Relaxed point defects in ScAsO4 (I41/amd)

Each is one defect in a periodic cell, named by the atoms that it adds and removes. Nearby atoms may have rearranged, and its site needn't be the most stable one. Unless it was free, the lattice is the bulk crystal's, which may come from another functional.

Hf in place of one Sc atom (As12HfO48Sc11, charge -1), loosely relaxed in r2SCAN+rVV10:
72
Lattice="-6.7005 6.7005 0 -3.3503 3.3503 -9.1703 -10.0508 -3.3503 3.0568" pbc="T T T"
As -6.673 5.029 -8.415
Sc -10.044 8.361 -8.408
O -10.09 6.282 -7.998
O -6.623 3.794 -7.26
O -13.411 6.259 -7.272
O -6.637 6.287 -7.292
Sc -6.657 1.718 -6.887
As -10.054 5.027 -6.878
O -11.326 1.756 -6.482
O -11.278 8.43 -6.519
O -8.779 8.367 -6.484
O -8.767 1.628 -6.426
O -15.473 4.838 -5.946
O -8.8 5.024 -5.759
O -18.013 4.932 -5.717
O -11.329 5.029 -5.745
As -10.074 1.696 -5.363
As -10.035 8.38 -5.367
Sc -6.713 5.044 -5.337
Hf -13.452 5.084 -5.288
O -13.406 0.454 -4.955
O -13.18 7.182 -5.048
O -13.481 2.967 -4.935
O -6.702 2.952 -4.92
O -10.202 0.433 -4.261
O -10.085 7.106 -4.25
O -10.042 2.945 -4.221
O -3.338 2.926 -4.239
Sc -16.685 5.057 -3.881
As -13.406 1.698 -3.808
As -6.677 1.657 -3.836
Sc -10.209 5.014 -3.78
O -14.73 5.532 -3.834
O -12.317 4.952 -3.444
O -8.02 5.043 -3.399
O -5.487 5.09 -3.44
O -7.97 1.612 -2.758
O -5.442 1.635 -2.693
O -14.642 1.712 -2.656
O -12.133 1.69 -2.707
Sc -10.06 1.655 -2.306
Sc -3.347 1.654 -2.334
As -6.738 4.999 -2.299
As -13.705 4.764 -2.227
O -16.767 3.781 -1.951
O -10.01 -0.412 -1.896
O -10.099 3.746 -1.857
O -10.104 6.265 -1.901
O -6.683 -0.51 -1.17
O -6.69 3.714 -1.207
O -6.691 6.246 -1.145
O -12.905 3.71 -0.911
Sc -6.694 1.519 -0.794
As -16.716 5.012 -0.795
As -10.072 5.023 -0.757
Sc -13.389 1.752 -0.733
O -8.785 1.685 -0.377
O -2.092 1.666 -0.408
O -11.299 1.534 -0.318
O -4.604 1.659 -0.338
O -11.285 -1.695 0.332
O -8.772 -1.741 0.346
O -8.767 5.001 0.319
O -11.224 5.162 0.469
Sc -13.323 4.989 0.705
As -10.024 1.639 0.766
O -13.544 0.372 1.095
O -6.701 0.408 1.182
O -13.517 2.914 1.249
O -9.955 0.406 1.92
Sc -10.037 -1.709 2.264
As -13.481 1.587 2.255

Hf in place of one Sc atom (As12HfO48Sc11, atomic moments summing to 0.8 μB), relaxed in r2SCAN+rVV10:
72
Lattice="-6.7005 6.7005 0 -3.3503 3.3503 -9.1703 -10.0508 -3.3503 3.0568" pbc="T T T"
As -6.686 5.026 -8.418
Sc -10.053 8.364 -8.41
O -10.079 6.279 -8.002
O -6.656 3.785 -7.272
O -13.39 6.252 -7.258
O -6.672 6.286 -7.297
Sc -6.685 1.705 -6.895
As -10.055 5.023 -6.884
O -11.324 1.715 -6.482
O -8.786 1.663 -6.463
O -11.305 8.395 -6.497
O -8.798 8.367 -6.481
O -15.473 4.966 -5.86
O -11.332 5.017 -5.754
O -8.81 5.024 -5.751
O -18.008 4.971 -5.733
As -10.066 1.685 -5.364
As -10.055 8.372 -5.358
Hf -13.42 5.049 -5.326
Sc -6.708 5.034 -5.347
O -13.416 0.442 -4.959
O -13.317 7.14 -5.012
O -6.705 2.935 -4.942
O -13.439 2.963 -4.937
O -10.101 0.417 -4.258
O -10.055 2.935 -4.225
O -3.351 2.923 -4.233
O -10.078 7.102 -4.242
Sc -16.75 5.035 -3.855
As -13.401 1.685 -3.815
As -6.691 1.665 -3.832
Sc -10.127 5.014 -3.794
O -14.698 5.307 -3.683
O -12.261 5.001 -3.456
O -7.993 5.033 -3.413
O -5.469 5.047 -3.435
O -7.964 1.628 -2.731
O -5.441 1.649 -2.707
O -14.648 1.726 -2.677
O -12.13 1.658 -2.715
Sc -10.055 1.661 -2.309
Sc -3.349 1.656 -2.316
As -13.581 4.877 -2.267
As -6.723 5.001 -2.3
O -10.041 -0.416 -1.903
O -16.723 3.777 -1.933
O -10.085 3.753 -1.879
O -10.08 6.268 -1.898
O -6.667 -0.473 -1.18
O -6.695 3.729 -1.191
O -6.692 6.253 -1.159
O -13.053 3.713 -1.006
Sc -6.693 1.59 -0.784
As -16.73 5.02 -0.787
As -10.063 5.019 -0.763
Sc -13.404 1.697 -0.746
O -8.789 1.671 -0.372
O -4.607 1.656 -0.355
O -2.089 1.678 -0.391
O -11.307 1.599 -0.332
O -11.293 -1.693 0.34
O -8.779 -1.703 0.346
O -8.777 5.005 0.334
O -11.256 5.081 0.428
Sc -13.357 5.009 0.73
As -10.036 1.65 0.76
O -13.468 0.387 1.136
O -6.71 0.41 1.17
O -13.465 2.922 1.203
O -10.008 0.42 1.929
Sc -10.045 -1.712 2.266
As -13.446 1.633 2.267

Hf in place of one Sc atom (As32HfO128Sc31, charge +1), relaxed in r2SCAN+rVV10:
192
Lattice="-13.401 0 0 0 -13.401 0 -6.7005 -6.7005 12.2271" pbc="T T T"
O -11.341 -8.375 0.346
O -2.061 -8.375 0.345
O -8.817 -8.375 0.369
O -4.585 -8.375 0.371
O -11.314 -1.675 0.36
O -8.796 -1.675 0.359
O -4.605 -1.674 0.36
O -2.086 -1.675 0.359
As -10.056 -11.722 0.765
As -3.347 -11.721 0.765
Hf -13.401 -8.376 0.764
Sc -6.7 -8.376 0.759
As -10.055 -5.029 0.765
As -3.348 -5.029 0.765
Sc -13.4 -1.676 0.767
Sc -6.7 -1.675 0.763
O -13.402 -12.961 1.156
O -6.702 -12.981 1.165
O -6.702 -10.462 1.167
O -13.403 -10.436 1.182
O -13.403 -6.314 1.178
O -6.702 -6.289 1.166
O -13.403 -3.79 1.158
O -6.703 -3.77 1.166
O -10.056 -12.98 1.889
O -3.345 -12.98 1.889
O -10.065 -10.457 1.885
O -3.337 -10.457 1.885
O -10.064 -6.294 1.884
O -3.337 -6.294 1.884
O -10.056 -3.772 1.89
O -3.346 -3.772 1.89
As -13.401 -11.724 2.299
As -6.702 -11.723 2.289
Sc -10.023 -8.375 2.311
Sc -3.377 -8.375 2.31
As -13.402 -5.029 2.298
As -6.702 -5.029 2.289
Sc -10.05 -1.675 2.29
Sc -3.352 -1.674 2.29
O -14.632 -8.374 2.648
O -12.168 -8.375 2.647
O -7.955 -8.375 2.695
O -5.445 -8.375 2.694
O -14.657 -1.675 2.69
O -12.146 -1.675 2.689
O -7.96 -1.674 2.692
O -5.441 -1.674 2.69
O -14.661 -11.714 3.413
O -12.141 -11.714 3.413
O -7.961 -11.72 3.415
O -5.442 -11.72 3.414
O -14.662 -5.041 3.413
O -12.141 -5.041 3.412
O -7.961 -5.032 3.414
O -5.443 -5.032 3.413
As -13.4 -15.077 3.818
As -6.7 -15.075 3.814
Sc -10.045 -11.729 3.822
Sc -3.356 -11.729 3.822
As -13.4 -8.376 3.824
As -6.699 -8.376 3.825
Sc -10.045 -5.023 3.822
Sc -3.356 -5.024 3.822
O -10.053 -13.818 4.223
O -3.35 -13.818 4.223
O -10.065 -9.629 4.217
O -3.336 -9.629 4.217
O -10.065 -7.123 4.219
O -3.337 -7.123 4.219
O -10.053 -2.934 4.221
O -3.349 -2.934 4.221
O -13.401 -13.818 4.942
O -6.7 -13.819 4.942
O -13.4 -9.637 4.931
O -6.699 -9.635 4.946
O -13.4 -7.116 4.933
O -6.7 -7.117 4.947
O -13.4 -2.936 4.94
O -6.7 -2.932 4.941
As -10.05 -15.077 5.347
As -3.35 -15.077 5.348
Sc -6.703 -11.728 5.346
Sc -6.703 -5.022 5.345
Sc -13.403 -11.735 5.356
As -10.054 -8.377 5.353
As -3.345 -8.377 5.352
Sc -13.403 -5.017 5.356
O -15.495 -5.025 5.75
O -15.495 -11.723 5.75
O -11.311 -11.723 5.751
O -8.795 -11.722 5.751
O -4.61 -11.722 5.751
O -11.311 -5.025 5.75
O -8.795 -5.026 5.751
O -4.61 -5.025 5.751
O -15.493 -15.077 6.474
O -11.309 -15.077 6.474
O -8.794 -15.077 6.477
O -4.607 -15.077 6.477
O -15.486 -8.377 6.474
O -11.314 -8.377 6.474
O -8.793 -8.377 6.472
O -4.606 -8.377 6.472
Sc -13.4 -15.076 6.877
Sc -6.7 -15.076 6.864
As -16.753 -11.724 6.877
As -10.053 -11.725 6.877
Sc -13.4 -8.375 6.89
Sc -6.699 -8.375 6.877
As -16.753 -5.023 6.877
As -10.053 -5.023 6.877
O -13.403 -17.167 7.281
O -6.702 -17.161 7.28
O -13.403 -12.983 7.281
O -6.702 -12.989 7.28
O -13.403 -10.468 7.278
O -6.702 -10.468 7.283
O -13.402 -6.281 7.277
O -6.702 -6.28 7.282
O -16.754 -17.167 8.005
O -10.05 -17.167 8.005
O -16.753 -12.983 8.003
O -10.05 -12.983 8.003
O -16.754 -10.467 8.004
O -10.05 -10.467 8.005
O -16.754 -6.282 8.002
O -10.049 -6.282 8.002
Sc -16.743 -15.075 8.398
Sc -10.061 -15.075 8.398
As -13.403 -11.725 8.407
As -6.702 -11.729 8.402
Sc -16.75 -8.374 8.407
Sc -10.054 -8.374 8.407
As -13.403 -5.025 8.407
As -6.702 -5.019 8.402
O -14.661 -15.075 8.814
O -12.142 -15.075 8.813
O -7.963 -15.075 8.821
O -5.441 -15.075 8.821
O -14.658 -8.374 8.812
O -12.144 -8.375 8.811
O -7.96 -8.374 8.807
O -5.442 -8.374 8.807
O -14.66 -18.425 9.533
O -12.144 -18.425 9.532
O -7.955 -18.411 9.537
O -5.449 -18.411 9.536
O -14.66 -11.727 9.533
O -12.144 -11.727 9.532
O -7.955 -11.74 9.538
O -5.449 -11.74 9.536
Sc -16.749 -18.431 9.933
Sc -10.054 -18.431 9.933
As -13.401 -15.076 9.937
As -6.702 -15.076 9.928
Sc -16.75 -11.719 9.934
Sc -10.054 -11.719 9.934
As -13.4 -8.375 9.94
As -6.701 -8.375 9.928
O -16.766 -16.335 10.341
O -10.038 -16.335 10.341
O -16.767 -13.815 10.342
O -10.039 -13.815 10.341
O -16.758 -9.633 10.338
O -10.045 -9.633 10.339
O -16.759 -7.115 10.339
O -10.045 -7.115 10.339
O -13.4 -16.332 11.064
O -6.7 -16.307 11.106
O -13.401 -13.821 11.065
O -6.702 -13.845 11.107
O -13.4 -9.635 11.061
O -6.7 -9.631 11.058
O -13.401 -7.116 11.062
O -6.701 -7.121 11.059
Sc -6.703 -18.453 11.444
Sc -6.703 -11.7 11.445
Sc -13.403 -18.427 11.464
As -16.756 -15.075 11.455
As -10.049 -15.075 11.455
Sc -13.403 -11.724 11.464
As -16.755 -8.374 11.462
As -10.048 -8.374 11.463
O -18.021 -18.412 11.872
O -15.499 -18.42 11.866
O -11.306 -18.42 11.866
O -8.784 -18.412 11.871
O -18.021 -11.738 11.872
O -15.499 -11.73 11.866
O -11.306 -11.73 11.866
O -8.784 -11.738 11.871
